Relaxed structures: Ni3In2Ge

In Ni3In2Ge, every Ni atom was replaced by Cu, Pd or Ag. Each began in the structure of Ni3In2Ge, and the atoms and the lattice relaxed within its symmetry.

Ni3In2Ge (P6/mmm), relaxed in LDA (VASP):
{"group": "P6/mmm", "cell": {"a": 4.92, "c": 4.4}, "sites": [["Ge", "1a", 0, 0, 0], ["In", "2d", "1/3", "2/3", 0.5], ["Ni", "3f", 0, 0.5, 0]]}

Ni3In2Ge (P6/mmm), relaxed in OFR2 (VASP):
{"group": "P6/mmm", "cell": {"a": 4.965, "c": 4.451}, "sites": [["Ge", "1a", 0, 0, 0], ["In", "2d", "1/3", "2/3", 0.5], ["Ni", "3f", 0, 0.5, 0]]}

Cu3In2Ge (P6/mmm), relaxed in PBEsol (our DFT code):
{"group": "P6/mmm", "cell": {"a": 5.103, "c": 4.585}, "sites": [["Cu", "3f", 0, 0.5, 0], ["Ge", "1a", 0, 0, 0], ["In", "2d", "1/3", "2/3", 0.5]]}

Cu3In2Ge (P6/mmm), relaxed in LDA (VASP):
{"group": "P6/mmm", "cell": {"a": 5.051, "c": 4.534}, "sites": [["Cu", "3f", 0, 0.5, 0], ["Ge", "1a", 0, 0, 0], ["In", "2d", "1/3", "2/3", 0.5]]}

Cu3In2Ge (P6/mmm), relaxed in OFR2 (VASP):
{"group": "P6/mmm", "cell": {"a": 5.105, "c": 4.594}, "sites": [["Cu", "3f", 0, 0.5, 0], ["Ge", "1a", 0, 0, 0], ["In", "2d", "1/3", "2/3", 0.5]]}

Cu3In2Ge (P6/mmm), relaxed in HSE06 (our DFT code):
{"group": "P6/mmm", "cell": {"a": 5.195, "c": 4.595}, "sites": [["Cu", "3f", 0, 0.5, 0], ["Ge", "1a", 0, 0, 0], ["In", "2d", "1/3", "2/3", 0.5]]}

Pd3In2Ge (P6/mmm), unstable to distortion according to a learned potential, relaxed in PBEsol (our DFT code):
{"group": "P6/mmm", "cell": {"a": 5.393, "c": 4.579}, "sites": [["Ge", "1a", 0, 0, 0], ["In", "2d", "1/3", "2/3", 0.5], ["Pd", "3f", 0, 0.5, 0]]}

Pd3In2Ge (P6/mmm), unstable to distortion according to a learned potential, relaxed in LDA (VASP):
{"group": "P6/mmm", "cell": {"a": 5.349, "c": 4.539}, "sites": [["Ge", "1a", 0, 0, 0], ["In", "2d", "1/3", "2/3", 0.5], ["Pd", "3f", 0, 0.5, 0]]}

Pd3In2Ge (P6/mmm), unstable to distortion according to a learned potential, relaxed in OFR2 (VASP):
{"group": "P6/mmm", "cell": {"a": 5.4, "c": 4.581}, "sites": [["Ge", "1a", 0, 0, 0], ["In", "2d", "1/3", "2/3", 0.5], ["Pd", "3f", 0, 0.5, 0]]}

Pd3In2Ge (P6/mmm), unstable to distortion according to a learned potential, relaxed in HSE06 (our DFT code):
{"group": "P6/mmm", "cell": {"a": 5.448, "c": 4.57}, "sites": [["Ge", "1a", 0, 0, 0], ["In", "2d", "1/3", "2/3", 0.5], ["Pd", "3f", 0, 0.5, 0]]}

Ag3In2Ge (P6/mmm), relaxed in PBEsol (our DFT code):
{"group": "P6/mmm", "cell": {"a": 5.582, "c": 4.783}, "sites": [["Ag", "3f", 0, 0.5, 0], ["Ge", "1a", 0, 0, 0], ["In", "2d", "1/3", "2/3", 0.5]]}

Ag3In2Ge (P6/mmm), relaxed in LDA (VASP):
{"group": "P6/mmm", "cell": {"a": 5.523, "c": 4.722}, "sites": [["Ag", "3f", 0, 0.5, 0], ["Ge", "1a", 0, 0, 0], ["In", "2d", "1/3", "2/3", 0.5]]}

Ag3In2Ge (P6/mmm), relaxed in OFR2 (VASP):
{"group": "P6/mmm", "cell": {"a": 5.586, "c": 4.791}, "sites": [["Ag", "3f", 0, 0.5, 0], ["Ge", "1a", 0, 0, 0], ["In", "2d", "1/3", "2/3", 0.5]]}

Ag3In2Ge (P6/mmm), relaxed in HISS (our DFT code):
{"group": "P6/mmm", "cell": {"a": 5.666, "c": 4.804}, "sites": [["Ag", "3f", 0, 0.5, 0], ["Ge", "1a", 0, 0, 0], ["In", "2d", "1/3", "2/3", 0.5]]}

Ag3In2Ge (P6/mmm), relaxed in HSE06 (our DFT code):
{"group": "P6/mmm", "cell": {"a": 5.679, "c": 4.815}, "sites": [["Ag", "3f", 0, 0.5, 0], ["Ge", "1a", 0, 0, 0], ["In", "2d", "1/3", "2/3", 0.5]]}

Cu3In2Ge (P6/mmm), held on the lattice of Ni3In2Ge, relaxed in r2SCAN (our DFT code):
{"group": "P6/mmm", "cell": {"a": 4.984, "c": 4.475}, "sites": [["Cu", "3f", 0, 0.5, 0], ["Ge", "1a", 0, 0, 0], ["In", "2d", "1/3", "2/3", 0.5]]}

Cu3In2Ge (P6/mmm), held on the lattice of Ni3In2Ge, relaxed in PBEsol (our DFT code):
{"group": "P6/mmm", "cell": {"a": 4.965, "c": 4.448}, "sites": [["Cu", "3f", 0, 0.5, 0], ["Ge", "1a", 0, 0, 0], ["In", "2d", "1/3", "2/3", 0.5]]}

Cu3In2Ge (P6/mmm), held on the lattice of Ni3In2Ge, relaxed in LDA (VASP):
{"group": "P6/mmm", "cell": {"a": 4.92, "c": 4.4}, "sites": [["Cu", "3f", 0, 0.5, 0], ["Ge", "1a", 0, 0, 0], ["In", "2d", "1/3", "2/3", 0.5]]}

Cu3In2Ge (P6/mmm), held on the lattice of Ni3In2Ge, relaxed in OFR2 (VASP):
{"group": "P6/mmm", "cell": {"a": 4.966, "c": 4.452}, "sites": [["Cu", "3f", 0, 0.5, 0], ["Ge", "1a", 0, 0, 0], ["In", "2d", "1/3", "2/3", 0.5]]}

Cu3In2Ge (P6/mmm), held on the lattice of Ni3In2Ge, relaxed in HSE06 (our DFT code):
{"group": "P6/mmm", "cell": {"a": 4.986, "c": 4.462}, "sites": [["Cu", "3f", 0, 0.5, 0], ["Ge", "1a", 0, 0, 0], ["In", "2d", "1/3", "2/3", 0.5]]}
